Relaxed point defects in Ba2SiS3F2 (Pnma)

Each is one defect in a periodic cell, named by the atoms that it adds and removes. Nearby atoms may have rearranged, and its site needn't be the most stable one. Unless it was free, the lattice is the bulk crystal's, which may come from another functional.

K in place of one Ba atom (Ba31F32KS48Si16, charge -1), relaxed in r2SCAN+rVV10:
128
Lattice="0 0 -12.6851 12.0237 0 -6.3425 0 -18.5881 0" pbc="T T T"
Si 11.033 -13.97 -18.398
F 12.018 -9.278 -17.43
F 11.967 -0.1 -17.354
Si 8.026 -13.946 -16.48
S 10.254 -13.939 -16.349
S 10.539 -6.514 -15.992
S 10.537 -2.802 -15.996
Ba 10.534 -17.089 -15.908
Ba 10.502 -10.797 -15.881
Ba 7.528 -7.802 -15.826
Ba 7.525 -1.483 -15.825
S 7.486 -15.8 -15.712
S 7.489 -12.083 -15.709
S 7.771 -4.652 -15.344
Si 10.007 -4.652 -15.221
F 6.028 -18.554 -14.275
F 9.026 -18.551 -14.261
F 6.015 -9.322 -14.28
F 9.02 -9.32 -14.253
F 3.006 -9.336 -14.247
Si 6.991 -4.646 -13.305
S 10.771 -4.654 -13.176
S 4.757 -4.645 -13.179
S 4.477 -15.8 -12.826
S 10.488 -15.788 -12.832
S 4.494 -12.078 -12.823
S 10.495 -12.075 -12.827
K 1.473 -17.178 -12.67
Ba 7.5 -17.082 -12.655
Ba 1.486 -10.841 -12.653
Ba 7.497 -10.79 -12.655
Ba 4.516 -7.805 -12.706
Ba 10.532 -7.803 -12.703
Ba 4.493 -1.461 -12.702
Ba 10.529 -1.484 -12.71
S 1.515 -6.525 -12.545
S 7.53 -6.504 -12.531
S 1.528 -2.82 -12.519
S 7.528 -2.794 -12.532
S 1.232 -14.018 -12.17
S 7.252 -13.929 -12.175
Si 5.006 -13.954 -12.062
Si 11.03 -13.939 -12.058
F 2.999 -9.278 -11.115
F 6.008 -9.259 -11.081
F 9.011 -9.266 -11.105
F 12.015 -9.265 -11.08
F 6.013 -0.018 -11.084
F 9.011 -0.025 -11.105
F 12.007 -0.037 -11.089
F 3.034 -0.09 -11.049
Si 1.99 -13.941 -10.136
Si 8.024 -13.941 -10.138
S 4.235 -13.931 -10.016
S 10.26 -13.938 -10.014
S 4.534 -2.81 -9.654
S 10.532 -2.812 -9.676
Ba 4.441 -17.085 -9.565
S 4.525 -6.519 -9.647
S 10.536 -6.519 -9.648
Ba 10.519 -17.096 -9.504
Ba 4.497 -10.796 -9.538
Ba 10.506 -10.797 -9.528
Ba 1.515 -7.81 -9.494
Ba 7.527 -7.801 -9.481
Ba 1.513 -1.478 -9.485
Ba 7.521 -1.483 -9.485
S 7.478 -15.793 -9.37
S 7.495 -12.079 -9.362
S 1.486 -12.05 -9.394
S 1.463 -15.737 -9.255
S 1.759 -4.655 -9.004
S 7.764 -4.652 -9.006
Si 3.996 -4.656 -8.876
Si 10.001 -4.654 -8.885
F 5.991 -18.551 -7.951
F 11.972 -0.052 -8.006
F 0.001 -18.551 -7.915
F 2.998 -18.551 -7.891
F 8.992 -18.56 -7.906
F -0.001 -9.317 -7.94
F 3.013 -9.317 -7.912
F 6.019 -9.325 -7.934
F 9.021 -9.322 -7.909
Si 0.985 -4.653 -6.963
Si 6.999 -4.646 -6.961
S 4.763 -4.655 -6.832
S 10.775 -4.647 -6.845
S 4.48 -15.787 -6.491
S 10.459 -15.804 -6.484
S 4.488 -12.076 -6.487
S 10.506 -12.092 -6.474
Ba 4.524 -7.806 -6.36
Ba 10.538 -7.806 -6.362
Ba 4.515 -1.487 -6.369
Ba 10.558 -1.458 -6.36
Ba 1.479 -17.082 -6.286
Ba 7.479 -17.091 -6.314
Ba 1.484 -10.787 -6.32
Ba 7.505 -10.798 -6.313
S 1.519 -6.511 -6.188
S 7.535 -6.506 -6.188
S 1.519 -2.804 -6.184
S 7.537 -2.792 -6.191
S 1.239 -13.925 -5.846
S 7.252 -13.937 -5.838
Si 5.018 -13.939 -5.712
F 3 -9.268 -4.766
F 9.011 -9.266 -4.766
F 2.998 -0.036 -4.772
F 8.987 -0.026 -4.768
F 6.009 -9.27 -4.738
F 5.987 -0.031 -4.732
Si 2 -13.949 -3.798
S 4.241 -13.936 -3.676
S 4.525 -6.528 -3.299
S 4.54 -2.823 -3.337
Ba 4.46 -17.092 -3.164
Ba 4.49 -10.796 -3.189
Ba 1.515 -7.813 -3.133
Ba 1.514 -1.49 -3.132
S 1.47 -15.788 -3.018
S 1.479 -12.077 -3.034
S 1.76 -4.659 -2.668
Si 3.996 -4.659 -2.541
F 0.004 -9.336 -1.587
F 3.053 -0.05 -1.635
Si 0.99 -4.658 -0.623

K in place of one Ba atom (Ba31F32KS48Si16, charge +1), loosely relaxed in r2SCAN+rVV10:
128
Lattice="0 0 -12.6851 12.0237 0 -6.3425 0 -18.5881 0" pbc="T T T"
F 12.021 -9.333 -17.454
F 11.948 -0.074 -17.36
S 10.066 -13.962 -16.306
Si 7.826 -13.94 -16.337
S 10.536 -6.512 -16.009
S 10.534 -2.793 -15.995
Ba 10.527 -17.123 -15.886
Ba 10.507 -10.793 -15.89
Ba 7.529 -7.786 -15.839
Ba 7.504 -1.488 -15.805
S 7.342 -15.797 -15.573
S 7.403 -12.05 -15.625
S 7.763 -4.644 -15.351
Si 10.001 -4.651 -15.23
F 6.033 -9.303 -14.285
F 9.052 -9.314 -14.282
F 3.035 -0.009 -14.281
F 9.032 -18.558 -14.249
F 5.982 -18.454 -14.236
F 3.003 -9.32 -14.244
Si 7.009 -4.643 -13.302
S 4.773 -4.652 -13.182
S 10.785 -4.664 -13.191
S 10.477 -15.784 -12.882
S 3.951 -15.172 -12.893
S 10.495 -12.102 -12.875
Ba 1.534 -10.824 -12.675
Ba 4.536 -7.79 -12.695
Ba 10.559 -7.786 -12.719
Ba 4.488 -1.501 -12.708
Ba 10.557 -1.531 -12.713
K 1.428 -17.331 -12.627
Ba 7.558 -17.167 -12.623
S 4.607 -11.768 -12.632
Ba 7.566 -10.704 -12.635
S 1.518 -6.531 -12.547
S 7.551 -6.496 -12.519
S 1.519 -2.815 -12.523
S 7.525 -2.77 -12.543
S 2.154 -14.226 -12.437
S 7.216 -13.991 -12.213
Si 11.034 -13.95 -12.09
Si 5.105 -13.618 -11.9
F 6.003 -18.57 -11.095
F 2.978 -9.26 -11.114
F 9.052 -9.235 -11.087
F 3.065 -0.064 -11.065
F 9.034 -0.057 -11.104
F 12.018 -0.032 -11.106
F 6.045 -9.218 -11.042
Si 2.278 -14.058 -10.215
Si 8.047 -13.963 -10.135
S 10.269 -13.953 -10.043
S 4.462 -13.931 -9.864
S 1.465 -12.217 -9.699
S 4.538 -2.812 -9.655
S 10.538 -2.804 -9.66
Ba 10.515 -10.785 -9.568
S 4.525 -6.528 -9.639
S 10.549 -6.523 -9.642
Ba 4.475 -17.157 -9.512
Ba 10.53 -17.136 -9.54
Ba 4.494 -10.713 -9.517
Ba 1.5 -7.787 -9.505
Ba 7.55 -7.773 -9.453
Ba 1.52 -1.491 -9.507
Ba 7.53 -1.517 -9.477
S 1.535 -15.807 -9.432
S 7.518 -15.815 -9.366
S 7.51 -12.103 -9.382
S 1.761 -4.649 -9.007
S 7.781 -4.649 -8.991
Si 3.996 -4.663 -8.874
Si 10.019 -4.656 -8.877
F 0.007 -9.372 -7.974
F 11.949 -0.022 -7.984
F 0.003 -18.552 -7.935
F 3.01 -18.566 -7.889
F 6.005 -18.578 -7.926
F 8.992 -18.542 -7.9
F 9.031 -9.379 -7.9
F 12.019 -9.401 -7.922
F 2.981 -9.334 -7.915
F 6.026 -9.321 -7.911
Si 0.998 -4.658 -6.962
Si 7.006 -4.652 -6.95
S 4.771 -4.663 -6.832
S 10.772 -4.657 -6.831
S 4.464 -15.793 -6.517
S 10.556 -15.832 -6.462
S 10.546 -12.151 -6.49
S 4.475 -12.09 -6.52
Ba 4.509 -7.792 -6.354
Ba 10.542 -7.808 -6.369
Ba 4.505 -1.534 -6.355
Ba 10.539 -1.492 -6.353
Ba 1.472 -17.106 -6.326
Ba 7.459 -17.135 -6.304
Ba 1.48 -10.799 -6.344
Ba 7.477 -10.779 -6.31
S 1.524 -6.526 -6.198
S 7.542 -6.52 -6.192
S 1.528 -2.81 -6.174
S 7.536 -2.794 -6.175
S 1.234 -13.948 -5.854
S 7.226 -13.953 -5.747
Si 10.342 -13.995 -5.703
Si 4.949 -13.944 -5.728
F 0.005 -9.296 -4.761
F 2.981 -9.293 -4.78
F 9.014 -9.315 -4.772
F 2.973 -0.04 -4.786
F 8.975 -18.58 -4.748
F 5.997 -9.288 -4.742
F 5.967 -0.023 -4.726
Si 1.976 -13.956 -3.798
S 4.215 -13.939 -3.688
S 4.523 -6.521 -3.304
S 4.531 -2.799 -3.306
Ba 4.399 -17.129 -3.206
Ba 4.466 -10.758 -3.184
Ba 1.505 -7.806 -3.139
Ba 1.499 -1.499 -3.115
S 1.452 -15.783 -2.984
S 1.463 -12.092 -3.022
S 1.757 -4.659 -2.662
Si 3.991 -4.656 -2.537
Si 0.984 -4.664 -0.621

K in place of one Ba atom (Ba31F32KS48Si16, atomic moments summing to 0.6 μB), relaxed in r2SCAN+rVV10:
128
Lattice="0 0 -12.6851 12.0237 0 -6.3425 0 -18.5881 0" pbc="T T T"
Si 11.016 -13.96 -18.368
F 12.018 -9.28 -17.434
F 11.967 -0.085 -17.356
Si 8.005 -13.943 -16.466
S 10.24 -13.945 -16.337
S 10.539 -6.513 -15.996
S 10.539 -2.8 -15.999
Ba 10.518 -17.111 -15.897
Ba 10.489 -10.775 -15.877
Ba 7.522 -7.798 -15.827
Ba 7.521 -1.49 -15.824
S 7.472 -15.798 -15.7
S 7.477 -12.078 -15.705
S 7.771 -4.65 -15.344
Si 10.007 -4.652 -15.223
F 9.026 -18.557 -14.259
F 6.028 -18.548 -14.272
F 3.009 -9.322 -14.254
F 6.01 -9.326 -14.279
F 9.015 -9.317 -14.252
Si 6.994 -4.644 -13.304
S 10.774 -4.654 -13.18
S 4.76 -4.641 -13.182
S 4.455 -15.79 -12.82
S 10.495 -15.788 -12.842
S 4.475 -12.09 -12.824
S 10.497 -12.079 -12.837
K 1.486 -17.239 -12.688
Ba 7.504 -17.102 -12.652
Ba 1.496 -10.783 -12.673
Ba 7.496 -10.776 -12.657
Ba 4.521 -7.793 -12.707
Ba 10.532 -7.798 -12.706
Ba 4.498 -1.468 -12.699
Ba 10.535 -1.497 -12.713
S 1.512 -6.526 -12.544
S 7.53 -6.504 -12.532
S 1.525 -2.819 -12.518
S 7.529 -2.789 -12.532
S 7.25 -13.935 -12.175
S 1.224 -14.05 -12.135
Si 5.014 -13.95 -12.058
Si 11.036 -13.938 -12.066
F 3.001 -9.277 -11.115
F 6.008 -9.261 -11.084
F 9.01 -9.268 -11.109
F 12.015 -9.265 -11.084
F 6.019 -0.022 -11.08
F 9.018 -0.029 -11.108
F 12.01 -0.042 -11.091
F 3.035 -0.083 -11.045
Si 2.018 -13.926 -10.11
Si 8.024 -13.944 -10.135
S 4.244 -13.942 -10.006
S 10.257 -13.944 -10.025
S 4.535 -2.805 -9.654
S 10.535 -2.81 -9.676
Ba 4.458 -17.11 -9.56
S 4.527 -6.516 -9.649
S 10.537 -6.518 -9.649
Ba 10.523 -17.112 -9.519
Ba 4.504 -10.777 -9.538
Ba 10.504 -10.784 -9.541
Ba 1.514 -7.804 -9.491
Ba 7.529 -7.8 -9.482
Ba 1.511 -1.479 -9.484
Ba 7.528 -1.49 -9.482
S 7.487 -15.798 -9.365
S 7.495 -12.084 -9.36
S 1.478 -12.043 -9.412
S 1.45 -15.725 -9.262
S 1.761 -4.651 -9.004
S 7.77 -4.65 -9
Si 3.997 -4.654 -8.877
Si 10.007 -4.653 -8.884
F 11.968 -0.047 -8.005
F 5.996 -18.555 -7.946
F 8.996 -18.551 -7.904
F 0.002 -18.539 -7.915
F 2.997 -18.544 -7.89
F -0.001 -9.325 -7.942
F 3.011 -9.324 -7.916
F 6.018 -9.326 -7.935
F 9.022 -9.331 -7.909
Si 0.986 -4.653 -6.963
Si 6.998 -4.646 -6.958
S 4.763 -4.654 -6.833
S 10.772 -4.643 -6.84
S 4.478 -15.789 -6.506
S 10.493 -15.788 -6.501
S 4.485 -12.085 -6.503
S 10.531 -12.098 -6.472
Ba 4.522 -7.8 -6.363
Ba 10.531 -7.798 -6.365
Ba 4.511 -1.496 -6.368
Ba 10.556 -1.465 -6.359
Ba 1.482 -17.1 -6.271
Ba 7.472 -17.112 -6.311
Ba 1.486 -10.774 -6.312
Ba 7.497 -10.781 -6.313
S 1.518 -6.514 -6.193
S 7.534 -6.507 -6.189
S 1.519 -2.802 -6.184
S 7.536 -2.789 -6.193
S 1.244 -13.93 -5.845
S 7.251 -13.943 -5.83
Si 5.01 -13.942 -5.717
F 2.999 -9.267 -4.769
F 9.007 -9.267 -4.768
F 2.998 -0.039 -4.768
F 8.986 -0.02 -4.766
F 6.005 -9.27 -4.742
F 5.985 -0.031 -4.733
Si 2.003 -13.949 -3.796
S 4.244 -13.94 -3.68
S 4.527 -6.526 -3.302
S 4.542 -2.82 -3.338
Ba 4.457 -17.107 -3.164
Ba 4.487 -10.783 -3.196
Ba 1.512 -7.802 -3.142
Ba 1.512 -1.497 -3.13
S 1.47 -15.785 -3.007
S 1.478 -12.08 -3.031
S 1.764 -4.654 -2.662
Si 4 -4.658 -2.543
F 0 -9.335 -1.594
F 3.055 -0.058 -1.633
Si 0.985 -4.659 -0.621
